Relaxed surfaces of Zr2CuGe4 (Cmcm)

Miller indices refer to the conventional cell with roughly a = 3.8 Å, b = 33.6 Å, c = 3.8 Å. A slab's termination, or an adsorbate's site, needn't be the most stable one. Unless it was free, the lattice is the bulk crystal's, which may come from another functional.

A (010) slab with OH added as an adsorbate (8 Cu, 32 Ge, 1 H, 1 O and 16 Zr atoms), relaxed in r2SCAN with the first 32 atoms held:
58
Lattice="0 7.5953 0 -7.5528 -3.7977 0 0 0 30.0417" pbc="T T F"
Ge -6.609 0 6.403
Ge -2.832 0 6.403
Ge -6.609 3.798 6.403
Ge -2.832 3.798 6.403
Zr -4.721 -1.899 6.973
Zr -4.721 1.899 6.973
Zr -0.944 1.899 6.973
Zr -0.944 5.697 6.973
Ge -6.609 -1.899 9.188
Ge -4.721 0 9.185
Ge -0.944 0 9.185
Ge -6.609 1.899 9.188
Ge -2.832 1.899 9.188
Ge -4.721 3.798 9.185
Ge -0.944 3.798 9.185
Ge -2.832 5.697 9.188
Zr -6.609 0 11.362
Zr -2.832 0 11.362
Zr -6.609 3.798 11.362
Zr -2.832 3.798 11.362
Ge -4.721 -1.899 12.205
Ge -4.721 1.899 12.205
Ge -0.944 1.899 12.205
Ge -0.944 5.697 12.205
Cu -6.609 -1.899 13.773
Cu -4.721 0 13.769
Cu -0.944 0 13.769
Cu -6.609 1.899 13.773
Cu -2.832 1.899 13.773
Cu -4.721 3.798 13.769
Cu -0.944 3.798 13.769
Cu -2.832 5.697 13.773
Ge -6.607 0.002 15.343
Ge -2.834 -0.002 15.344
Ge -6.61 3.796 15.337
Ge -2.832 3.8 15.34
Zr -4.729 -1.904 16.176
Zr -4.716 1.907 16.178
Zr -0.943 1.899 16.179
Zr -0.942 5.696 16.184
Ge -4.712 -0.008 18.341
Ge -2.83 5.687 18.347
Ge -6.605 -1.91 18.368
Ge -0.927 -0.008 18.365
Ge -6.6 1.887 18.371
Ge -2.824 1.905 18.372
Ge -4.717 3.8 18.363
Ge -0.945 3.79 18.372
Zr -6.632 0.035 20.546
Zr -2.868 0.027 20.531
Zr -2.871 3.82 20.59
Zr -6.635 3.821 20.658
Ge -4.731 -1.859 21.113
Ge -4.748 1.927 21.137
Ge -0.997 5.711 21.107
Ge -0.938 1.881 21.371
O -7.515 -2.993 22.7
H -6.874 -2.446 23.172

A (010) slab (8 Cu, 32 Ge and 16 Zr atoms), relaxed in r2SCAN with the first 32 atoms held:
56
Lattice="0 7.5953 0 -7.5528 -3.7977 0 0 0 30.0417" pbc="T T F"
Ge -6.609 0 6.403
Ge -2.832 0 6.403
Ge -6.609 3.798 6.403
Ge -2.832 3.798 6.403
Zr -4.721 -1.899 6.973
Zr -4.721 1.899 6.973
Zr -0.944 1.899 6.973
Zr -0.944 5.697 6.973
Ge -6.609 -1.899 9.188
Ge -4.721 0 9.185
Ge -0.944 0 9.185
Ge -6.609 1.899 9.188
Ge -2.832 1.899 9.188
Ge -4.721 3.798 9.185
Ge -0.944 3.798 9.185
Ge -2.832 5.697 9.188
Zr -6.609 0 11.362
Zr -2.832 0 11.362
Zr -6.609 3.798 11.362
Zr -2.832 3.798 11.362
Ge -4.721 -1.899 12.205
Ge -4.721 1.899 12.205
Ge -0.944 1.899 12.205
Ge -0.944 5.697 12.205
Cu -6.609 -1.899 13.773
Cu -4.721 0 13.769
Cu -0.944 0 13.769
Cu -6.609 1.899 13.773
Cu -2.832 1.899 13.773
Cu -4.721 3.798 13.769
Cu -0.944 3.798 13.769
Cu -2.832 5.697 13.773
Ge -6.609 0 15.338
Ge -2.833 0 15.338
Ge -6.609 3.798 15.339
Ge -2.832 3.798 15.339
Zr -4.721 -1.899 16.182
Zr -4.721 1.899 16.182
Zr -0.944 1.899 16.181
Zr -0.944 5.696 16.181
Ge -6.61 -1.897 18.363
Ge -4.725 0 18.358
Ge -0.945 0 18.358
Ge -6.61 1.897 18.363
Ge -2.833 1.899 18.363
Ge -4.72 3.798 18.358
Ge -0.943 3.798 18.357
Ge -2.833 5.696 18.363
Zr -6.61 0 20.575
Zr -2.834 0 20.575
Zr -6.61 3.798 20.575
Zr -2.832 3.798 20.575
Ge -4.722 -1.899 21.144
Ge -4.722 1.899 21.144
Ge -0.945 1.899 21.145
Ge -0.945 5.697 21.145

A (010) slab (8 Cu, 32 Ge and 16 Zr atoms), relaxed in HSE06+D4 with the first 32 atoms held:
56
Lattice="0 7.5953 0 -7.5528 -3.7977 0 0 0 30.0417" pbc="T T F"
Ge -6.609 0 6.403
Ge -2.832 0 6.403
Ge -6.609 3.798 6.403
Ge -2.832 3.798 6.403
Zr -4.721 -1.899 6.973
Zr -4.721 1.899 6.973
Zr -0.944 1.899 6.973
Zr -0.944 5.697 6.973
Ge -6.609 -1.899 9.188
Ge -4.721 0 9.185
Ge -0.944 0 9.185
Ge -6.609 1.899 9.188
Ge -2.832 1.899 9.188
Ge -4.721 3.798 9.185
Ge -0.944 3.798 9.185
Ge -2.832 5.697 9.188
Zr -6.609 0 11.362
Zr -2.832 0 11.362
Zr -6.609 3.798 11.362
Zr -2.832 3.798 11.362
Ge -4.721 -1.899 12.205
Ge -4.721 1.899 12.205
Ge -0.944 1.899 12.205
Ge -0.944 5.697 12.205
Cu -6.609 -1.899 13.773
Cu -4.721 0 13.769
Cu -0.944 0 13.769
Cu -6.609 1.899 13.773
Cu -2.832 1.899 13.773
Cu -4.721 3.798 13.769
Cu -0.944 3.798 13.769
Cu -2.832 5.697 13.773
Ge -6.609 0 15.357
Ge -2.832 0 15.357
Ge -6.609 3.798 15.357
Ge -2.832 3.798 15.357
Zr -4.721 -1.899 16.12
Zr -4.721 1.899 16.12
Zr -0.944 1.899 16.12
Zr -0.944 5.697 16.12
Ge -6.609 -1.899 18.252
Ge -4.721 0 18.265
Ge -0.944 0 18.265
Ge -6.609 1.899 18.252
Ge -2.832 1.899 18.252
Ge -4.721 3.798 18.265
Ge -0.944 3.798 18.265
Ge -2.832 5.697 18.252
Zr -6.609 0 20.44
Zr -2.832 0 20.44
Zr -6.609 3.798 20.44
Zr -2.832 3.798 20.44
Ge -4.721 -1.899 20.964
Ge -4.721 1.899 20.964
Ge -0.944 1.899 20.964
Ge -0.944 5.697 20.964

A (010) slab with OH added as an adsorbate (8 Cu, 32 Ge, 1 H, 1 O and 16 Zr atoms), relaxed in HSE06+D4 with the first 32 atoms held:
58
Lattice="0 7.5953 0 -7.5528 -3.7977 0 0 0 30.0417" pbc="T T F"
Ge -6.609 0 6.403
Ge -2.832 0 6.403
Ge -6.609 3.798 6.403
Ge -2.832 3.798 6.403
Zr -4.721 -1.899 6.973
Zr -4.721 1.899 6.973
Zr -0.944 1.899 6.973
Zr -0.944 5.697 6.973
Ge -6.609 -1.899 9.188
Ge -4.721 0 9.185
Ge -0.944 0 9.185
Ge -6.609 1.899 9.188
Ge -2.832 1.899 9.188
Ge -4.721 3.798 9.185
Ge -0.944 3.798 9.185
Ge -2.832 5.697 9.188
Zr -6.609 0 11.362
Zr -2.832 0 11.362
Zr -6.609 3.798 11.362
Zr -2.832 3.798 11.362
Ge -4.721 -1.899 12.205
Ge -4.721 1.899 12.205
Ge -0.944 1.899 12.205
Ge -0.944 5.697 12.205
Cu -6.609 -1.899 13.773
Cu -4.721 0 13.769
Cu -0.944 0 13.769
Cu -6.609 1.899 13.773
Cu -2.832 1.899 13.773
Cu -4.721 3.798 13.769
Cu -0.944 3.798 13.769
Cu -2.832 5.697 13.773
Ge -6.61 0 15.36
Ge -2.836 0 15.365
Ge -6.608 3.798 15.351
Ge -2.828 3.798 15.363
Zr -4.731 -1.908 16.122
Zr -4.731 1.908 16.122
Zr -0.934 1.889 16.124
Zr -0.934 5.707 16.124
Ge -4.71 0 18.243
Ge -2.83 1.899 18.23
Ge -0.954 3.798 18.243
Ge -2.83 5.697 18.23
Ge -6.607 -1.894 18.26
Ge -0.921 0 18.284
Ge -6.607 1.894 18.26
Ge -4.734 3.798 18.273
Zr -6.615 0 20.413
Zr -2.813 0 20.404
Zr -2.871 3.798 20.406
Zr -6.626 3.798 20.796
Ge -4.697 -1.866 20.919
Ge -4.697 1.866 20.919
Ge -0.988 1.934 20.921
Ge -0.988 5.661 20.921
O -6.606 3.798 22.76
H -7.219 3.798 23.49

A (010) slab with OH added as an adsorbate (8 Cu, 32 Ge, 1 H, 1 O and 16 Zr atoms), relaxed in HSE06+D4 with the first 32 atoms held:
58
Lattice="0 7.5953 0 -7.5528 -3.7977 0 0 0 30.0417" pbc="T T F"
Ge -6.609 0 6.403
Ge -2.832 0 6.403
Ge -6.609 3.798 6.403
Ge -2.832 3.798 6.403
Zr -4.721 -1.899 6.973
Zr -4.721 1.899 6.973
Zr -0.944 1.899 6.973
Zr -0.944 5.697 6.973
Ge -6.609 -1.899 9.188
Ge -4.721 0 9.185
Ge -0.944 0 9.185
Ge -6.609 1.899 9.188
Ge -2.832 1.899 9.188
Ge -4.721 3.798 9.185
Ge -0.944 3.798 9.185
Ge -2.832 5.697 9.188
Zr -6.609 0 11.362
Zr -2.832 0 11.362
Zr -6.609 3.798 11.362
Zr -2.832 3.798 11.362
Ge -4.721 -1.899 12.205
Ge -4.721 1.899 12.205
Ge -0.944 1.899 12.205
Ge -0.944 5.697 12.205
Cu -6.609 -1.899 13.773
Cu -4.721 0 13.769
Cu -0.944 0 13.769
Cu -6.609 1.899 13.773
Cu -2.832 1.899 13.773
Cu -4.721 3.798 13.769
Cu -0.944 3.798 13.769
Cu -2.832 5.697 13.773
Ge -6.608 0.001 15.359
Ge -2.834 -0.002 15.364
Ge -6.608 3.796 15.356
Ge -2.832 3.801 15.356
Zr -4.727 -1.904 16.121
Zr -4.718 1.906 16.123
Zr -0.942 1.899 16.122
Zr -0.941 5.694 16.128
Ge -2.821 5.687 18.243
Ge -6.6 -1.913 18.257
Ge -4.712 -0.014 18.252
Ge -0.924 -0.011 18.278
Ge -6.599 1.877 18.257
Ge -2.818 1.907 18.267
Ge -4.709 3.797 18.277
Ge -0.945 3.782 18.282
Zr -6.637 0.03 20.411
Zr -2.871 0.038 20.401
Zr -6.643 3.82 20.518
Zr -2.876 3.819 20.461
Ge -4.734 -1.86 20.922
Ge -4.758 1.929 20.949
Ge -1.003 5.712 20.919
Ge -0.936 1.884 21.185
O -7.524 -3.006 22.527
H -6.896 -2.48 23.029
